Relaxed crystal structures

WNi2Ir (Pmmn), relaxed in r2SCAN:
{"group": "Pmmn", "origin": 2, "cell": {"a": 4.267, "b": 5.221, "c": 4.546}, "sites": [["W", "2a", 0.25, 0.25, 0.1622], ["Ni", "4e", 0.25, 0.5008, 0.6523], ["Ir", "2b", 0.25, 0.75, 0.1663]]}

Ni2WSi (P3m1), relaxed in r2SCAN:
{"group": "P3m1", "cell": {"a": 4.736, "c": 7.309}, "sites": [["W", "1b", "1/3", "2/3", 0.063], ["W", "1b", "1/3", "2/3", 0.4365], ["W", "1c", "2/3", "1/3", 0.5659], ["Si", "1c", "2/3", "1/3", 0.9402], ["Si", "1a", 0, 0, 0.0004], ["Si", "1a", 0, 0, 0.4976], ["Ni", "3d", 0.83, 0.17, 0.244], ["Ni", "3d", 0.1692, 0.8308, 0.7548]]}

Co2WSi (Cm), relaxed in r2SCAN:
{"group": "Cm", "cell": {"a": 8.034, "b": 4.711, "c": 7.407, "beta": 90.13}, "sites": [["W", "2a", 0.3333, 0, 0.06], ["W", "2a", 0.3269, 0, 0.4237], ["W", "2a", 0.6608, 0, 0.5565], ["Co", "2a", 0.6645, 0, 0.9244], ["Si", "2a", -0.0161, 0, -0.0046], ["Si", "2a", -0.0091, 0, 0.4799], ["Co", "2a", 0.8221, 0, 0.24], ["Co", "4b", 0.0816, 0.7418, 0.2343], ["Si", "2a", 0.1804, 0, 0.7423], ["Co", "4b", 0.923, 0.2507, 0.7414]]}

Fe2WSi (Fm-3m), relaxed in r2SCAN:
{"group": "Fm-3m", "cell": {"a": 5.786}, "sites": [["Si", "4a", 0, 0, 0], ["W", "4b", 0.5, 0.5, 0.5], ["Fe", "8c", 0.25, 0.25, 0.25]]}

Fe2WSi (P3m1), relaxed in r2SCAN:
{"group": "P3m1", "cell": {"a": 4.741, "c": 7.646}, "sites": [["W", "1b", "1/3", "2/3", 0.061], ["W", "1b", "1/3", "2/3", 0.4381], ["W", "1c", "2/3", "1/3", 0.5567], ["Si", "1c", "2/3", "1/3", 0.9241], ["Si", "1a", 0, 0, -0.0005], ["Si", "1a", 0, 0, 0.5022], ["Fe", "3d", 0.8305, 0.1695, 0.2448], ["Fe", "3d", 0.1703, 0.8297, 0.755]]}

Fe2WGa (Fm-3m), relaxed in r2SCAN:
{"group": "Fm-3m", "cell": {"a": 5.903}, "sites": [["Ga", "4a", 0, 0, 0], ["W", "4b", 0.5, 0.5, 0.5], ["Fe", "8c", 0.25, 0.25, 0.25]]}
